Relaxed structures: amorphous Ga30Ge14As6Te50

A learned potential made each cell by melting and quenching, and DFT then relaxed it at 0 K.

A cell of the glass, with its volume free (6 As, 30 Ga, 14 Ge and 50 Te atoms), relaxed in r2SCAN+rVV10:
100
Lattice="14.5932 0 0 0 14.5932 0 0 0 14.5932" pbc="T T T"
Ga 2.835 3.251 0.094
Ga 12.827 12.557 0.051
Ge 1.266 1.262 0.193
Te 13.158 3.951 0.236
Ga 14.578 9.972 0.158
Ga 11.859 6.323 0.291
Te 5.058 7.132 0.305
Te 3.173 14.122 0.565
Te 2.502 9.933 1.312
Te 6.761 14.413 1.312
Te 13.513 0.171 1.36
As 9.931 1.839 1.453
As 7.662 2.807 1.496
Te 8.1 5.527 1.604
Te 13.093 10.784 2.133
Te 4.391 3.451 2.206
Ga 3.462 7.597 2.524
Ga 4.566 0.7 2.592
Te 11.801 7.217 2.697
Ga 8.88 0.002 2.765
Ge 2.574 12.293 2.808
Ga 0.102 12.841 2.833
Ge 13.526 4.033 2.968
Ga 11.222 3.12 3.096
Te 1.192 6.238 3.145
Ge 10.145 5.329 3.279
Te 10.194 12.541 3.519
Te 0.806 2.063 3.554
Te 5.83 11.581 3.734
Ga 2.47 4.013 3.942
Te 5.382 7.803 4.389
Ga 5.096 14.022 4.721
Te 1.825 10.346 4.818
Ge 8.431 1.144 4.929
Te 7.232 3.433 5.072
Ga 8.249 11.843 5.066
Te 13.632 13.262 5.292
Te 11.009 1.822 5.427
Ga 4.42 10.138 5.41
As 9.398 6.028 5.466
Ga 0.234 6.774 5.683
Te 13.248 8.9 5.669
Ge 13.812 1.37 5.93
As 7.287 13.921 6.128
Te 3.588 3.775 6.203
Ge 10.735 7.972 6.231
Ga 4.468 6.191 6.363
Ga 1.184 12.302 6.45
Ga 10.828 4.331 6.504
Te 3.078 14.212 6.612
Te 13.556 4.652 6.79
Te 9.134 10.023 6.792
Te 2.34 7.591 7.116
Ge 7.407 3.945 7.657
Te 4.381 10.376 8.001
Te 6.407 6.317 8.127
Te 10.729 13.59 8.134
Ge 4.517 12.988 8.448
Ge 13.104 9.51 8.513
Ga 6.911 13.489 8.536
As 9.665 3.825 8.591
Te 14.223 1.048 8.793
Te 10.712 7.315 8.822
Te 0.461 11.564 8.838
Te 5.915 2.411 9.119
Ga 12.961 5.972 9.06
Ge 10.005 1.49 9.168
Te 2.114 3.951 9.487
Ga 2.335 6.51 9.534
Te 7.382 11.065 9.702
Ge 13.144 13.317 9.774
Ge 7.746 0.75 9.893
Te 14.591 7.735 10.089
Ga 12.164 1.972 10.215
Ga 9.679 12.271 10.216
As 4.366 7.325 10.722
Te 11.645 10.705 10.825
Te 3.698 13.468 10.869
Te 12.753 4.371 11.176
Ga 5.354 11.535 11.506
Te 3.305 9.572 11.616
Ga 0.768 3.768 11.657
Te 0.834 1.189 12.242
Ge 9.752 13.678 12.257
Te 7.346 0.269 12.497
Te 11.995 0.524 12.493
Te 9.254 3.953 12.471
Te 4.719 3.282 12.699
Ga 3.983 5.92 12.724
Te 8.611 8.235 12.929
Ga 10.768 9.637 13.036
Te 0.218 11.933 13.068
Te 13.06 8.187 13.453
Ga 7.206 2.773 13.662
Te 1.547 5.414 13.653
Ga 10.997 2.569 13.956
Ga 9.61 6.124 14.035
Ga 4.407 9.541 14.024
Te 6.148 11.393 13.952
Te 10.202 12.087 14.351

A cell of the glass, with its volume free (6 As, 30 Ga, 14 Ge and 50 Te atoms), relaxed in r2SCAN+rVV10:
100
Lattice="14.4911 0 0 0 14.4911 0 0 0 14.4911" pbc="T T T"
Ga 6.046 5.579 0.094
Ga 10.912 1.554 0.227
Ga 4.895 2.237 0.219
Ga 3.483 13.679 0.176
Ga 9.789 6.505 0.464
Te 9.624 9.111 0.486
Ga 0.721 2.712 0.612
Te 1.598 6.827 0.752
Ge 3.844 9.705 0.798
Te 8.694 12.715 0.956
Te 13.665 9.965 1.077
Te 6.897 3.437 1.422
Te 2.815 1.372 1.607
Ga 12.506 12.368 1.582
Te 5.809 7.529 1.763
Ge 8.238 0.877 1.943
Ga 13.752 5.971 1.87
Te 4.522 12.053 1.856
Ge 11.207 3.077 2.205
Ga 3.456 6.824 2.736
Te 14.434 13.743 2.678
Te 13.903 3.499 2.811
Te 9.824 5.336 2.845
As 6.241 0.101 3.281
Ge 10.653 8.645 3.519
Te 2.777 9.18 3.61
Ga 0.156 9.436 3.552
Te 3.685 4.412 3.7
Ge 6.494 4.903 3.769
Te 11.139 11.515 3.776
Te 10.372 1.105 3.86
Te 13.121 7.353 4.049
Te 6.758 10.568 4.077
Ge 8.091 13.129 4.244
Ga 13.261 12.88 4.859
As 1.946 1.481 5.448
Ga 6.002 1.065 5.536
As 7.107 3.259 5.603
Ga 9.411 2.544 5.873
Te 0.062 10.798 5.913
Te 3.443 12.709 5.928
Ga 2.36 3.816 5.955
Ga 7.386 8.957 6.036
Te 5.62 6.97 6.113
As 12.858 0.417 6.176
Te 11.02 4.592 6.203
Te 9.853 8.297 6.206
Te 0.027 4.915 6.258
Ga 5.88 11.81 6.28
Ge 3.891 0.737 6.767
Te 7.48 13.773 6.958
As 0.493 0.928 7.327
Ge 7.159 5.09 7.264
Ge 9.473 6.1 7.805
Ga 13.02 9.859 7.927
Te 10.874 11.542 7.951
As 14.193 3.159 8.119
Te 2.518 8.996 8.14
Te 3.249 4.825 8.232
Ga 2.867 11.57 8.241
Ga 11.755 14.079 8.192
Te 9.802 1.495 8.304
Te 6.669 10.235 8.275
Ga 11.719 3.326 8.476
Te 12.766 7.363 8.457
Ga 4.955 8.196 8.491
Ga 5.71 4.471 9.155
Ga 4.1 0.85 9.306
Te 0.709 12.808 9.285
Ga 1.497 3.591 9.791
Te 6.297 2.122 10.013
Ge 14.112 10.516 10.101
Te 4.546 12.708 10.06
Te 9.201 8.601 10.378
Ga 10.276 10.984 10.474
Te 12.558 0.228 10.578
Te 11.029 4.732 10.647
Te 5.505 6.736 10.55
Ge 11.744 7.555 10.964
Te 8.525 12.908 10.995
Te 2.208 1.502 11.052
Ga 2.268 12.215 11.309
Te 0.687 5.465 11.538
Te 1.638 9.571 11.675
Te 12.373 10.772 12.023
Ga 10.437 14.363 12.093
Ga 12.907 4.304 12.426
Te 5.912 10.197 12.839
Te 9.159 2.048 12.876
Ga 8.108 8.685 12.864
Te 4.292 4.253 12.995
Te 8.079 5.975 12.968
Te 5.391 0.127 13.085
Ga 7.152 12.508 13.304
Te 13.397 1.914 13.41
Te 1.171 13.13 13.51
Ge 1.81 4.601 13.818
Te 12.356 6.302 14.133
Ge 1.485 10.54 14.285
Ge 11.025 13.555 14.465

A cell of the glass, with its volume free (6 As, 30 Ga, 14 Ge and 50 Te atoms), relaxed in r2SCAN+rVV10:
100
Lattice="14.5672 0 0 0 14.5672 0 0 0 14.5672" pbc="T T T"
Te 13.07 9.22 0.186
Te 0.6 1.846 0.457
Te 0.998 6.137 0.589
Ga 2.244 3.839 0.9
Te 6.557 6.322 0.951
As 10.188 14.246 0.99
Ga 10.752 8.088 1.093
Te 1.545 12.045 1.11
Te 10.645 5.492 1.264
Ga 5.651 3.84 1.446
Ge 3.096 10.079 1.715
Te 7.706 2.302 2.233
Ga 1.994 7.916 2.209
Ga 8.636 10.5 2.183
Te 4.75 13.803 2.16
As 12.721 12.667 2.353
Ga 12.849 10.223 2.631
Ge 8.79 12.99 2.569
Ga 14.19 2.057 2.903
Te 11.507 1.954 3.026
Te 3.624 3.664 3.154
Ge 0.406 12.757 3.328
Ge 6.944 14.492 3.334
Ga 3.397 0.99 3.547
Ga 11.718 4.658 3.472
Ga 6.173 7.142 3.48
Te 10.57 9.162 3.536
Te 14.416 4.536 3.791
Ga 4.223 10.043 3.895
Te 0.071 8.8 3.99
Te 6.858 9.687 3.999
As 1.061 0.45 4.133
Te 3.624 7.339 4.281
Te 10.491 12.997 4.707
Te 7.429 5.336 4.833
Ga 0.797 11.098 5.12
Ga 10.788 1.016 5.431
Ga 6.748 0.244 5.793
Te 11.177 5.03 5.977
Te 3.253 11.351 5.959
Te 4.282 1.234 6.118
Ga 13.439 3.705 6.155
Ge 2.148 14.031 6.396
Te 8.587 1.983 6.531
Te 13.047 1.166 6.802
Ga 9.319 12.182 6.894
Te 6.708 12.383 6.914
Ge 0.516 6.916 6.959
Te 13.611 11.463 7.04
Ga 6.74 6.272 7.134
Te 10.159 9.681 7.256
Te 1.243 4.249 7.402
Te 5.741 8.658 7.395
Ga 7.994 8.896 8.59
Te 5.112 4.723 8.653
Te 12.951 6.466 8.73
Te 2.161 8.389 8.657
Te 8.823 6.384 8.918
As 0.829 11.744 8.895
Te 10.399 13.401 8.955
Te 1.074 14.381 9.173
As 10.753 3.183 9.4
Ge 8.362 2.511 9.478
Ga 10.585 10.865 9.617
Ga 6.881 12.566 9.619
Ge 12.246 1.217 9.674
Ga 0.211 4.782 9.751
Ga 3.783 6.658 9.85
Te 4.383 11.511 9.94
Te 4.972 1.36 10.146
Ga 3.315 13.902 10.398
Ge 7.472 0.236 10.549
Ga 6.906 5.549 10.535
Te 8.123 10.473 10.703
Ge 13.049 7.891 10.911
Ga 0.935 8.052 11.02
Ga 14.06 11.406 10.964
Te 14.333 2.613 11.064
As 12.054 10.061 11.353
Te 1.979 5.69 11.546
Te 5.606 7.696 11.497
Ga 10.564 3.978 11.671
Ge 11.371 0.067 12.015
Te 7.892 3.816 12.195
Ga 3.738 11.295 12.501
Te 11.79 6.245 12.552
Te 1.362 10.098 12.591
Te 13.818 13.541 12.576
Ga 4.844 1.009 12.8
Te 2.894 13.813 13.026
Te 6.936 14.096 13.205
Ge 13.712 3.905 13.449
Te 10.226 12.489 13.587
Te 11.475 2.372 13.66
Te 4.358 3.465 13.708
Ge 4.375 7.355 13.98
Ge 8.672 1.384 14.387
Te 8.744 9.239 14.471
Te 5.073 10.069 14.475
Ga 12.752 11.95 14.523

A cell of the glass, with its volume free (6 As, 30 Ga, 14 Ge and 50 Te atoms), relaxed in r2SCAN+rVV10:
100
Lattice="14.6804 0 0 0 14.6804 0 0 0 14.6804" pbc="T T T"
Ga 4.07 9.095 0.015
Ge 11.246 1.132 0.249
Ga 10.13 8.847 0.233
Ga 8.967 12.461 0.348
Ga 0.975 1.331 0.532
Te 12.543 7.724 0.493
Te 7.952 3.267 0.704
Te 2.03 7.727 0.854
Te 3.748 11.572 0.872
Te 8.212 7.122 1.009
Ga 12.994 10.4 1.047
Ga 3.21 5.445 1.098
Ga 1.08 11.946 1.102
Te 1.1 3.816 1.473
Te 13.364 0.499 1.647
Ge 5.762 8.184 1.734
Te 7.483 14.195 1.696
Ga 9.398 1.307 1.89
Te 10.337 10.858 1.931
Te 2.125 14.557 2.367
Te 11.182 4.3 2.689
Ga 12.391 6.631 2.92
Te 14.578 10.836 3.09
Te 4.654 6.235 3.257
Ga 12.519 2.271 3.55
Ga 1.772 2.25 3.612
Ga 8.528 7.502 3.629
Te 6.906 9.7 3.649
Te 0.095 6.607 3.892
Te 10.55 0.58 4.16
Te 10.854 8.105 4.482
Ge 12.03 12.688 4.454
Ge 6.997 5.818 4.609
Te 7.678 3.341 4.699
Te 3.877 2.99 4.84
Te 4.399 13.483 5.002
Te 2.967 9.472 5.068
Te 14.438 2.387 5.335
Ge 6.929 12.508 5.72
Ga 14.267 5.006 5.839
Ga 5.455 9.023 5.816
Te 13.842 9.505 6.349
Te 10.097 11.659 6.286
Te 13.608 13.761 6.293
Ga 3.956 0.963 6.5
Ga 3.399 11.658 6.688
Te 11.733 4.799 6.793
Te 6.12 6.741 6.852
Ga 1.474 8.425 7.015
Ga 7.605 2.892 7.238
Te 1.733 5.731 7.317
Te 9.824 1.269 7.387
Ge 11.942 7.615 7.373
Ge 8.506 13.533 7.561
Te 5.923 10.873 7.651
Ge 14.311 11.712 7.766
Te 1.963 0.498 8.174
Te 5.868 1.103 8.341
As 8.493 4.825 8.43
Te 9.584 8.515 8.638
Ge 1.952 12.12 8.652
Ga 10.835 10.898 8.79
Ge 11.836 4.31 9.389
Te 2.09 9.354 9.358
Ge 9.832 2.876 9.481
Te 14.238 3.224 9.581
As 13.372 7.412 9.631
Ga 0.506 5.79 9.653
As 12.955 11.569 9.802
Te 8.788 12.265 9.948
Ga 3.788 0.182 10.023
Te 4.603 5.042 9.964
Te 11.895 0.416 10.244
Ge 7.168 4.552 10.431
Ga 14.261 9.605 10.48
Ga 10.144 7.598 11.035
Te 3.907 12.485 11.05
As 12.045 6.06 11.146
Ge 8.328 2.579 11.394
Ga 9.75 14.224 11.468
Ga 13.261 1.998 11.75
As 7.469 0.415 11.842
Ge 3.182 1.542 11.973
Ga 4.016 6.73 11.998
Ga 3.222 3.944 12.061
Te 1.443 5.918 12.137
Te 8.157 6.242 12.259
Te 5.072 8.992 12.301
Te 10.414 9.748 12.499
Te 0.748 0.569 12.688
Te 0.741 9.875 12.801
Ga 9.313 3.904 13.171
Te 7.201 11.627 13.354
Ga 4.873 12.904 13.451
Te 11.017 13.483 13.644
Te 11.995 3.402 13.684
Te 4.92 4.904 13.89
As 14.084 11.785 13.931
Te 4.397 0.821 14.227
Ga 7.064 1.03 14.178

A cell of the glass, with its volume free (6 As, 30 Ga, 14 Ge and 50 Te atoms), relaxed in r2SCAN+rVV10:
100
Lattice="14.5956 0 0 0 14.5956 0 0 0 14.5956" pbc="T T T"
Ga 0.108 2.579 -0.001
Ga 12.123 8.355 0.116
Te 7.731 10.453 0.106
Te 8.555 2.325 0.203
As 1.002 12.613 0.345
Ga 2.666 10.804 0.77
Ge 9.337 12.611 1.145
Te 12.5 6.017 1.214
Ga 2.459 6.597 1.223
Ge 1.259 8.838 1.395
Ga 10.88 1.991 1.455
Ge 5.183 2.933 1.457
As 12.225 10.232 1.659
Te 0.838 1.258 2.019
Te 4.809 0.491 2.137
Te 8.16 6.134 2.189
Te 11.62 14.213 2.158
Ga 7.392 3.535 2.288
Te 4.817 11.434 2.269
Te 3.719 4.814 2.799
Ga 10.605 5.687 3.041
As 13.975 9.1 3.015
As 8.005 12.903 3.275
As 5.852 9.358 3.43
Ge 10.522 9.738 3.379
Ga 1.858 3.069 3.538
Te 11.26 3.265 3.668
Ge 8.073 10.534 3.799
Te 1.608 12.757 3.757
Ga 10.156 13.506 4.231
Ga 14.344 11.104 4.448
Ga 5.493 1.125 4.552
Te 7.742 2.39 4.55
Te 0.083 4.783 4.561
Te 2.622 8.478 4.559
Te 11.351 7.583 4.791
Te 11.598 11.463 5.095
Te 3.124 1.871 5.559
Te 13.953 0.7 5.71
Ga 1.826 6.326 5.756
Te 7.697 5.927 5.901
Ge 5.52 9.362 5.98
Te 5.911 13.498 6.025
Ga 1.809 14.097 5.983
Te 10.084 0.392 6.448
Ga 9.347 7.836 6.47
Te 8.117 10.237 6.505
Ga 13.882 3.176 6.582
Te 3.996 5.11 6.845
Ga 1.915 9.457 6.914
Ga 5.661 7.128 7.046
Te 14.454 10.948 7.085
Te 11.462 3.928 7.161
Ga 3.583 13.271 7.559
Ge 12.346 13.83 7.593
Ge 7.859 14.208 7.771
Te 4.091 10.567 7.933
Te 0.612 7.267 7.98
Te 7.206 2.138 8.274
Te 1.172 2.91 8.439
Ga 2.181 5.322 8.76
Ge 8.391 5.701 8.768
Te 10.365 7.6 8.942
Te 10.927 11.755 9.206
Ge 4.554 1.882 9.292
Ga 11.522 5.189 9.371
Te 6.382 7.336 9.655
Te 12.22 0.955 9.898
Ga 8.704 12.989 9.863
Te 4.517 13.899 9.923
Ga 14.152 2.689 10.495
Ga 8.044 2.246 10.809
Te 7.505 10.851 10.797
Te 0.406 12.104 10.855
Ga 12.52 13.055 10.861
Ga 5.527 5.242 10.988
Te 9.535 4.4 11.108
Te 13.504 5.183 11.07
Te 2.983 5.99 11.157
As 5.718 2.802 11.422
Te 9.142 0.106 11.826
Te 1.385 1.765 12.23
Te 10.51 8.007 12.688
Ga 9.451 10.433 12.698
Te 3.512 10.553 12.723
Ge 2.46 13.135 12.798
Ge 2.649 4.014 12.883
Ga 5.988 11.525 12.957
Ge 11.478 4.848 13.26
Ge 14.282 11.345 13.326
Te 11.681 12.258 13.272
Te 6.272 5.767 13.541
Te 5.473 14.012 13.451
Te 14.565 8.7 13.551
Ga 4.898 3.379 13.687
Te 12.238 2.247 13.767
Ga 9.16 5.71 14.201
Te 0.769 5.146 14.267
Ga 7.928 14.274 14.419
Te 4.478 7.688 14.511

A cell of the glass, with its volume free (6 As, 30 Ga, 14 Ge and 50 Te atoms), relaxed in r2SCAN+rVV10:
100
Lattice="14.5525 0 0 0 14.5525 0 0 0 14.5525" pbc="T T T"
As 9.204 4.429 0.183
Te 0.959 12.663 0.208
Ga 1.094 4.151 0.279
Te 7.207 10.907 0.686
As 11.431 12.539 0.732
Ga 12.443 2.184 1.011
Te 5.288 2.655 1.327
Ge 7.919 6.226 1.329
Ga 5.474 12.618 1.593
Te 3.911 6.782 1.679
Te 1.91 2.096 1.768
Ga 7.917 2.936 1.771
Ga 12.367 6.356 1.91
Ga 13.528 12.327 1.971
Te 10.901 4.078 2.145
Te 0.423 5.961 2.147
Te 3.649 10.725 2.054
Ge 9.327 12.929 2.069
Te 9.202 8.333 2.322
Ge 5.972 9.231 2.507
Ge 8.875 0.851 2.847
Ga 13.994 1.848 2.878
Ga 4.864 4.737 2.935
Te 14.184 10.173 3.238
Te 7.42 4.968 3.64
Te 6.432 14.255 3.571
Te 13.9 13.987 3.976
Te 11.49 7.576 4.054
Te 10.288 11.981 4.444
Ga 0.698 5.067 4.664
Te 3.209 12.692 4.832
Te 3.203 4.145 4.916
Ga 0.86 11.6 5.02
Te 6.786 10.113 5.098
Ga 7.78 12.541 5.131
Te 9.733 1.512 5.324
Te 13.638 3.08 5.263
Ga 11.509 14.163 5.324
Te 2.882 8.559 5.562
Te 14.08 7.283 5.685
Ga 4.405 10.698 6.024
Ga 3.896 6.236 6.524
Te 6.411 6.597 6.597
Te 6.163 2.498 6.899
Te 10.351 5.967 7.217
Te 2.339 0.644 7.524
Ga 14.45 1.516 7.476
Te 11.07 9.537 7.461
Te 0.14 11.187 7.603
Te 6.989 12.971 7.605
Te 12.665 14.117 7.698
Ga 12.7 7.212 7.942
Ge 11.077 2.016 8.02
Ga 2.076 9.336 8.016
Ga 7.018 4.617 8.177
Te 2.206 5.317 8.25
Ga 7.151 0.846 8.621
As 9.462 4.043 8.706
Te 4.018 11.09 8.673
Ga 1.973 12.879 8.707
Ga 9.627 7.903 9.027
Ga 3.952 2.802 9.132
Te 7.176 8.961 9.072
As 10.802 11.525 9.201
Te 13.468 3.14 9.349
Ga 8.3 11.38 9.369
Ge 1.828 7.469 9.635
Te 9.487 0.671 9.801
Te 13.826 7.186 10.283
Te 5.814 5.144 10.408
Te 5.536 0.77 10.694
Te 10.31 4.488 11.143
Ge 10.865 7.521 11.216
As 1.809 13.064 11.223
Te 11.54 10.287 11.392
Ga 13.94 1.889 11.626
Te 1.933 1.122 11.721
Ga 6.989 9.218 11.709
Ga 8.859 2.387 11.79
Ge 6.466 3.007 11.791
Te 7.267 11.838 11.8
Te 12.531 14.255 11.928
Ga 2.824 7.433 11.956
Ge 4.27 12.12 12.192
Ge 14.28 12.052 12.38
Te 2.686 4.663 12.774
Te 8.688 7.571 12.799
As 5.016 8.267 12.915
Te 1.419 9.227 13.29
Te 13.366 3.662 13.54
Ge 9.965 11.382 13.453
Ga 5.226 4.112 13.634
Te 8.932 0.679 13.811
Ge 3.793 10.218 13.91
Te 4.735 14.117 14.046
Ge 11.467 0.245 14.334
Ga 2.199 0.356 14.318
Te 12.471 7.685 14.289
Ge 5.788 6.435 14.463
Ga 10.238 9.09 14.459
